Relaxed structures from a DFT study of the reaction SiH4(g) → SiH3* + H* (dissociative adsorption; SiH3 goes to the Sn atom and H to the Ge atom) at the two atoms of one dimer (bare Ge and bare Sn) on clean Ge(001)-2×1

They can include metastable forms and reference structures, such as a clean host or a free molecule. Learned potentials proposed many of the starting structures, and made any amorphous part.

A slab (Ge111H36SiSn), relaxed in r2SCAN+rVV10 with the first 64 atoms held:
149
Lattice="16.001 0 0 0 16.001 0 0 0 25" pbc="T T F"
H 2 0.829 6
H 6 0.829 6
H 10.001 0.829 6
H 14.001 0.829 6
H 2 3.171 6
H 6 3.171 6
H 10.001 3.171 6
H 14.001 3.171 6
H 2 4.829 6
H 6 4.829 6
H 10.001 4.829 6
H 14.001 4.829 6
H 2 7.171 6
H 6 7.171 6
H 10.001 7.171 6
H 14.001 7.171 6
H 2 8.83 6
H 6 8.83 6
H 10.001 8.83 6
H 14.001 8.83 6
H 2 11.172 6
H 6 11.172 6
H 10.001 11.172 6
H 14.001 11.172 6
H 2 12.83 6
H 6 12.83 6
H 10.001 12.83 6
H 14.001 12.83 6
H 2 15.172 6
H 6 15.172 6
H 10.001 15.172 6
H 14.001 15.172 6
Ge 2 2 7
Ge 6 2 7
Ge 10.001 2 7
Ge 14.001 2 7
Ge 2 6 7
Ge 6 6 7
Ge 10.001 6 7
Ge 14.001 6 7
Ge 2 10.001 7
Ge 6 10.001 7
Ge 10.001 10.001 7
Ge 14.001 10.001 7
Ge 2 14.001 7
Ge 6 14.001 7
Ge 10.001 14.001 7
Ge 14.001 14.001 7
Ge 0 2 8.414
Ge 4 2 8.414
Ge 8.001 2 8.414
Ge 12.001 2 8.414
Ge 0 6 8.414
Ge 4 6 8.414
Ge 8.001 6 8.414
Ge 12.001 6 8.414
Ge 0 10.001 8.414
Ge 4 10.001 8.414
Ge 8.001 10.001 8.414
Ge 12.001 10.001 8.414
Ge 0 14.001 8.414
Ge 4 14.001 8.414
Ge 8.001 14.001 8.414
Ge 12.001 14.001 8.414
Ge 4.067 0 9.823
Ge 7.991 0 9.825
Ge 12.068 0 9.823
Ge 15.99 0 9.824
Ge 4.012 3.999 9.823
Ge 7.944 4.001 9.828
Ge 12.013 3.998 9.825
Ge 15.939 3.998 9.821
Ge 4.061 8 9.821
Ge 7.986 8.001 9.822
Ge 12.061 8.001 9.823
Ge 15.981 8.001 9.826
Ge 4.011 12.002 9.822
Ge 7.944 12 9.828
Ge 12.01 12.001 9.827
Ge 15.937 12.003 9.82
Ge 2.035 0.001 11.143
Ge 1.967 4.001 11.144
Ge 2.029 8.002 11.14
Ge 10.029 8 11.141
Ge 1.965 12 11.143
Ge 10.037 15.999 11.144
Ge 9.975 4.008 11.158
Ge 9.972 11.984 11.163
Ge 6.033 0.001 11.329
Ge 14.035 0 11.329
Ge 5.969 3.998 11.323
Ge 13.973 3.996 11.321
Ge 6.027 8.001 11.324
Ge 14.025 8.001 11.334
Ge 5.968 12.006 11.322
Ge 13.972 12.006 11.322
Ge 2 2.001 12.534
Ge 10.002 1.997 12.539
Ge 1.996 6.004 12.531
Ge 9.996 6.014 12.539
Ge 1.994 10 12.533
Ge 2 14.001 12.531
Ge 10.002 13.999 12.537
Ge 9.993 9.978 12.552
Ge 6 2.001 12.788
Ge 14 1.999 12.788
Ge 5.992 5.997 12.78
Ge 13.994 5.988 12.782
Ge 5.989 10.006 12.775
Ge 13.992 10.013 12.782
Ge 6 14.002 12.79
Ge 13.999 14.003 12.79
Ge 11.92 1.847 14.136
Ge 3.915 1.873 14.127
Ge 0.086 2.129 14.127
Ge 8.084 2.127 14.132
Ge 0.08 5.867 14.121
Ge 8.086 5.871 14.093
Ge 3.911 6.132 14.123
Ge 11.917 6.09 14.125
Ge 3.911 9.876 14.122
Ge 11.917 9.912 14.133
Ge 0.076 10.136 14.122
Ge 8.073 10.132 14.104
Ge 0.087 13.872 14.126
Ge 8.085 13.876 14.13
Ge 3.913 14.133 14.126
Ge 11.917 14.154 14.136
Ge 0.987 0 14.913
Ge 8.986 0.001 14.927
Ge 3.015 4.002 14.912
Ge 11.006 3.968 14.881
Ge 0.968 8.003 14.907
Ge 3.012 12.004 14.912
Ge 11.002 12.034 14.885
Ge 8.835 8.002 15.05
Ge 3.378 0.002 15.74
Ge 0.624 4.001 15.738
Ge 8.627 4.011 15.718
Ge 3.359 8.005 15.727
Ge 0.623 12.002 15.739
Ge 8.62 11.993 15.724
Ge 11.378 0 15.756
Sn 11.435 7.998 16.014
H 7.831 8.111 16.776
H 6.144 6.369 16.912
Si 6.945 7.308 17.724
H 6.106 8.305 18.422
H 7.857 6.608 18.652

A slab (Ge111H36SiSn), relaxed in r2SCAN+rVV10 with the first 64 atoms held:
149
Lattice="16.001 0 0 0 16.001 0 0 0 25" pbc="T T F"
H 2 0.829 6
H 6 0.829 6
H 10.001 0.829 6
H 14.001 0.829 6
H 2 3.171 6
H 6 3.171 6
H 10.001 3.171 6
H 14.001 3.171 6
H 2 4.829 6
H 6 4.829 6
H 10.001 4.829 6
H 14.001 4.829 6
H 2 7.171 6
H 6 7.171 6
H 10.001 7.171 6
H 14.001 7.171 6
H 2 8.83 6
H 6 8.83 6
H 10.001 8.83 6
H 14.001 8.83 6
H 2 11.172 6
H 6 11.172 6
H 10.001 11.172 6
H 14.001 11.172 6
H 2 12.83 6
H 6 12.83 6
H 10.001 12.83 6
H 14.001 12.83 6
H 2 15.172 6
H 6 15.172 6
H 10.001 15.172 6
H 14.001 15.172 6
Ge 2 2 7
Ge 6 2 7
Ge 10.001 2 7
Ge 14.001 2 7
Ge 2 6 7
Ge 6 6 7
Ge 10.001 6 7
Ge 14.001 6 7
Ge 2 10.001 7
Ge 6 10.001 7
Ge 10.001 10.001 7
Ge 14.001 10.001 7
Ge 2 14.001 7
Ge 6 14.001 7
Ge 10.001 14.001 7
Ge 14.001 14.001 7
Ge 0 2 8.414
Ge 4 2 8.414
Ge 8.001 2 8.414
Ge 12.001 2 8.414
Ge 0 6 8.414
Ge 4 6 8.414
Ge 8.001 6 8.414
Ge 12.001 6 8.414
Ge 0 10.001 8.414
Ge 4 10.001 8.414
Ge 8.001 10.001 8.414
Ge 12.001 10.001 8.414
Ge 0 14.001 8.414
Ge 4 14.001 8.414
Ge 8.001 14.001 8.414
Ge 12.001 14.001 8.414
Ge 4.066 0 9.823
Ge 7.991 0.001 9.825
Ge 12.067 0 9.823
Ge 15.989 0 9.824
Ge 4.012 3.998 9.822
Ge 7.944 4.001 9.828
Ge 12.01 4 9.827
Ge 15.938 3.998 9.82
Ge 4.062 8 9.821
Ge 7.988 8.001 9.823
Ge 12.061 8 9.824
Ge 15.982 8.001 9.827
Ge 4.013 12.002 9.822
Ge 7.945 12 9.827
Ge 12.014 12.002 9.824
Ge 15.938 12.003 9.821
Ge 2.035 0.001 11.142
Ge 10.037 0.003 11.145
Ge 1.966 3.999 11.142
Ge 2.03 8.001 11.141
Ge 10.03 8.004 11.143
Ge 1.967 12.001 11.142
Ge 9.972 4.017 11.162
Ge 9.977 11.993 11.156
Ge 6.033 0 11.329
Ge 14.034 -0.001 11.328
Ge 5.968 3.996 11.322
Ge 13.972 3.996 11.322
Ge 6.028 8 11.324
Ge 14.024 8 11.334
Ge 5.969 12.004 11.322
Ge 13.973 12.005 11.323
Ge 2 2 12.533
Ge 10.003 2.004 12.54
Ge 1.996 6.001 12.529
Ge 9.993 6.023 12.55
Ge 1.999 10 12.533
Ge 9.999 9.991 12.542
Ge 1.999 14.001 12.53
Ge 10.003 14.003 12.537
Ge 6 1.999 12.788
Ge 14 1.997 12.788
Ge 5.992 5.994 12.777
Ge 13.994 5.989 12.784
Ge 5.994 10.005 12.775
Ge 13.994 10.011 12.783
Ge 6 14 12.789
Ge 13.999 14.002 12.79
Ge 11.921 1.845 14.138
Ge 3.915 1.87 14.127
Ge 0.085 2.127 14.126
Ge 8.084 2.122 14.131
Ge 0.081 5.867 14.121
Ge 8.075 5.86 14.104
Ge 3.911 6.127 14.119
Ge 11.917 6.085 14.13
Ge 3.916 9.872 14.123
Ge 11.918 9.91 14.132
Ge 0.081 10.13 14.122
Ge 8.086 10.131 14.088
Ge 0.086 13.87 14.126
Ge 8.084 13.87 14.13
Ge 3.913 14.13 14.124
Ge 11.917 14.149 14.136
Ge 3.013 3.999 14.911
Ge 11.005 3.963 14.885
Ge 0.978 7.999 14.909
Ge 3.014 12 14.91
Ge 11.003 12.029 14.889
Ge 0.986 15.999 14.912
Ge 8.986 15.996 14.924
Ge 8.83 7.997 15.042
Ge 3.377 -0.001 15.738
Ge 0.623 3.999 15.737
Ge 8.623 4.003 15.726
Ge 3.374 7.998 15.73
Ge 0.624 11.998 15.737
Ge 8.619 11.985 15.721
Ge 11.378 15.997 15.755
Sn 11.426 7.995 16.012
H 7.647 7.988 16.622
Si 7.643 8.39 18.096
H 6.326 9.021 18.325
H 8.759 9.329 18.325
H 7.81 7.135 18.859

A slab (Ge111H36SiSn), relaxed in r2SCAN+rVV10 with the first 64 atoms held:
149
Lattice="16.001 0 0 0 16.001 0 0 0 25" pbc="T T F"
H 2 0.829 6
H 6 0.829 6
H 10.001 0.829 6
H 14.001 0.829 6
H 2 3.171 6
H 6 3.171 6
H 10.001 3.171 6
H 14.001 3.171 6
H 2 4.829 6
H 6 4.829 6
H 10.001 4.829 6
H 14.001 4.829 6
H 2 7.171 6
H 6 7.171 6
H 10.001 7.171 6
H 14.001 7.171 6
H 2 8.83 6
H 6 8.83 6
H 10.001 8.83 6
H 14.001 8.83 6
H 2 11.172 6
H 6 11.172 6
H 10.001 11.172 6
H 14.001 11.172 6
H 2 12.83 6
H 6 12.83 6
H 10.001 12.83 6
H 14.001 12.83 6
H 2 15.172 6
H 6 15.172 6
H 10.001 15.172 6
H 14.001 15.172 6
Ge 2 2 7
Ge 6 2 7
Ge 10.001 2 7
Ge 14.001 2 7
Ge 2 6 7
Ge 6 6 7
Ge 10.001 6 7
Ge 14.001 6 7
Ge 2 10.001 7
Ge 6 10.001 7
Ge 10.001 10.001 7
Ge 14.001 10.001 7
Ge 2 14.001 7
Ge 6 14.001 7
Ge 10.001 14.001 7
Ge 14.001 14.001 7
Ge 0 2 8.414
Ge 4 2 8.414
Ge 8.001 2 8.414
Ge 12.001 2 8.414
Ge 0 6 8.414
Ge 4 6 8.414
Ge 8.001 6 8.414
Ge 12.001 6 8.414
Ge 0 10.001 8.414
Ge 4 10.001 8.414
Ge 8.001 10.001 8.414
Ge 12.001 10.001 8.414
Ge 0 14.001 8.414
Ge 4 14.001 8.414
Ge 8.001 14.001 8.414
Ge 12.001 14.001 8.414
Ge 4.066 0 9.823
Ge 7.99 0 9.827
Ge 12.066 0 9.824
Ge 15.99 0 9.825
Ge 4.015 3.999 9.824
Ge 7.942 3.999 9.825
Ge 12.008 3.998 9.823
Ge 15.943 3.997 9.818
Ge 4.065 8 9.824
Ge 7.981 8.001 9.824
Ge 12.048 8.001 9.823
Ge 15.986 8.001 9.827
Ge 4.015 12.001 9.823
Ge 7.942 12.002 9.825
Ge 12.009 12.003 9.823
Ge 15.943 12.004 9.818
Ge 2.035 -0.001 11.143
Ge 10.038 0.001 11.15
Ge 1.969 4 11.143
Ge 2.033 8.002 11.144
Ge 10.021 8.001 11.149
Ge 1.969 12 11.143
Ge 9.971 4.012 11.154
Ge 9.972 11.988 11.153
Ge 6.031 0 11.33
Ge 14.032 0 11.33
Ge 5.971 4.003 11.327
Ge 13.975 3.988 11.312
Ge 6.027 8.001 11.336
Ge 14.017 8.001 11.321
Ge 5.971 11.999 11.328
Ge 13.974 12.014 11.312
Ge 1.999 2 12.533
Ge 9.995 2.005 12.541
Ge 1.998 6 12.532
Ge 9.956 6.008 12.533
Ge 1.999 10.002 12.536
Ge 9.956 9.994 12.534
Ge 1.999 14 12.532
Ge 9.994 13.996 12.536
Ge 5.995 2.001 12.786
Ge 14 1.999 12.791
Ge 6.009 5.993 12.795
Ge 14.02 5.986 12.763
Ge 6.008 10.008 12.794
Ge 14.02 10.016 12.762
Ge 5.995 14 12.788
Ge 14.001 14.002 12.792
Ge 11.918 1.834 14.138
Ge 3.912 1.873 14.128
Ge 0.086 2.128 14.128
Ge 8.076 2.125 14.134
Ge 0.086 5.866 14.128
Ge 8.097 5.905 14.125
Ge 11.917 5.967 14.057
Ge 3.915 6.131 14.122
Ge 3.917 9.871 14.124
Ge 11.918 10.036 14.059
Ge 0.085 10.135 14.13
Ge 8.096 10.095 14.125
Ge 0.088 13.87 14.129
Ge 8.078 13.874 14.131
Ge 3.91 14.129 14.129
Ge 11.915 14.168 14.134
Ge 0.988 -0.001 14.914
Ge 8.981 0 14.923
Ge 10.952 3.913 14.916
Ge 3.013 4.004 14.913
Ge 0.979 8.001 14.912
Ge 3.011 11.997 14.916
Ge 10.952 12.089 14.917
Ge 8.521 8 15.336
Sn 11.184 8.002 15.562
Ge 3.377 0.001 15.742
Ge 0.621 3.997 15.743
Ge 8.576 4.013 15.735
Ge 3.371 8.001 15.735
Ge 0.619 12.002 15.749
Ge 8.575 11.988 15.734
Ge 11.373 -0.001 15.759
H 7.913 7.999 16.751
H 13.779 7.993 17.719
Si 12.302 7.995 17.88
H 11.892 6.781 18.627
H 11.896 9.203 18.639

A slab (Ge111H36SiSn), relaxed in r2SCAN+rVV10 with the first 64 atoms held:
149
Lattice="16.001 0 0 0 16.001 0 0 0 25" pbc="T T F"
H 2 0.829 6
H 6 0.829 6
H 10.001 0.829 6
H 14.001 0.829 6
H 2 3.171 6
H 6 3.171 6
H 10.001 3.171 6
H 14.001 3.171 6
H 2 4.829 6
H 6 4.829 6
H 10.001 4.829 6
H 14.001 4.829 6
H 2 7.171 6
H 6 7.171 6
H 10.001 7.171 6
H 14.001 7.171 6
H 2 8.83 6
H 6 8.83 6
H 10.001 8.83 6
H 14.001 8.83 6
H 2 11.172 6
H 6 11.172 6
H 10.001 11.172 6
H 14.001 11.172 6
H 2 12.83 6
H 6 12.83 6
H 10.001 12.83 6
H 14.001 12.83 6
H 2 15.172 6
H 6 15.172 6
H 10.001 15.172 6
H 14.001 15.172 6
Ge 2 2 7
Ge 6 2 7
Ge 10.001 2 7
Ge 14.001 2 7
Ge 2 6 7
Ge 6 6 7
Ge 10.001 6 7
Ge 14.001 6 7
Ge 2 10.001 7
Ge 6 10.001 7
Ge 10.001 10.001 7
Ge 14.001 10.001 7
Ge 2 14.001 7
Ge 6 14.001 7
Ge 10.001 14.001 7
Ge 14.001 14.001 7
Ge 0 2 8.414
Ge 4 2 8.414
Ge 8.001 2 8.414
Ge 12.001 2 8.414
Ge 0 6 8.414
Ge 4 6 8.414
Ge 8.001 6 8.414
Ge 12.001 6 8.414
Ge 0 10.001 8.414
Ge 4 10.001 8.414
Ge 8.001 10.001 8.414
Ge 12.001 10.001 8.414
Ge 0 14.001 8.414
Ge 4 14.001 8.414
Ge 8.001 14.001 8.414
Ge 12.001 14.001 8.414
Ge 4.065 0 9.823
Ge 7.99 0 9.826
Ge 12.065 0 9.824
Ge 15.99 0 9.825
Ge 4.016 3.999 9.824
Ge 7.943 3.999 9.827
Ge 12.007 3.998 9.824
Ge 15.945 3.997 9.819
Ge 4.064 8 9.825
Ge 7.981 8.001 9.823
Ge 12.047 8 9.823
Ge 15.986 8.001 9.828
Ge 4.017 12.001 9.824
Ge 7.944 12.003 9.827
Ge 12.011 12.004 9.822
Ge 15.946 12.004 9.819
Ge 2.034 0.001 11.145
Ge 10.038 0 11.15
Ge 1.971 3.999 11.144
Ge 2.032 8.002 11.147
Ge 10.019 8 11.148
Ge 1.973 11.999 11.145
Ge 9.972 4.012 11.159
Ge 9.976 11.991 11.154
Ge 6.031 0 11.33
Ge 14.032 0 11.331
Ge 5.972 4.003 11.328
Ge 13.975 3.987 11.312
Ge 6.027 8.001 11.336
Ge 14.016 8.001 11.323
Ge 5.973 11.998 11.329
Ge 13.976 12.014 11.312
Ge 2 2 12.535
Ge 9.998 2.001 12.542
Ge 1.999 5.999 12.534
Ge 9.957 6.01 12.537
Ge 2.005 10.002 12.539
Ge 9.966 9.995 12.528
Ge 2.002 14 12.531
Ge 9.998 13.998 12.539
Ge 5.997 2.001 12.787
Ge 14.003 1.999 12.792
Ge 6.01 5.993 12.795
Ge 14.02 5.984 12.763
Ge 6.012 10.007 12.796
Ge 14.022 10.017 12.763
Ge 5.997 14.001 12.789
Ge 14.004 14.002 12.794
Ge 11.92 1.834 14.14
Ge 3.913 1.873 14.13
Ge 0.089 2.125 14.131
Ge 8.079 2.13 14.133
Ge 0.086 5.861 14.129
Ge 8.097 5.914 14.13
Ge 11.919 5.956 14.061
Ge 3.916 6.13 14.122
Ge 3.922 9.87 14.13
Ge 11.92 10.047 14.062
Ge 0.088 10.133 14.128
Ge 8.107 10.092 14.114
Ge 0.092 13.868 14.128
Ge 8.082 13.876 14.133
Ge 3.911 14.129 14.128
Ge 11.919 14.171 14.138
Ge 8.984 0.004 14.926
Ge 10.948 3.907 14.918
Ge 3.016 4.004 14.915
Ge 0.977 7.996 14.902
Ge 3.016 11.997 14.916
Ge 10.951 12.096 14.921
Ge 0.99 15.997 14.914
Ge 8.503 8.009 15.364
Sn 11.164 8.001 15.531
Ge 3.378 -0.001 15.74
Ge 0.625 3.995 15.747
Ge 8.574 4.014 15.731
Ge 3.361 7.997 15.736
Ge 0.625 12.001 15.744
Ge 8.572 11.984 15.727
Ge 11.381 0.002 15.762
H 11.849 8.004 17.111
H 6.202 8.624 17.492
Si 7.596 8.112 17.561
H 7.593 6.761 18.178
H 8.408 9.029 18.403
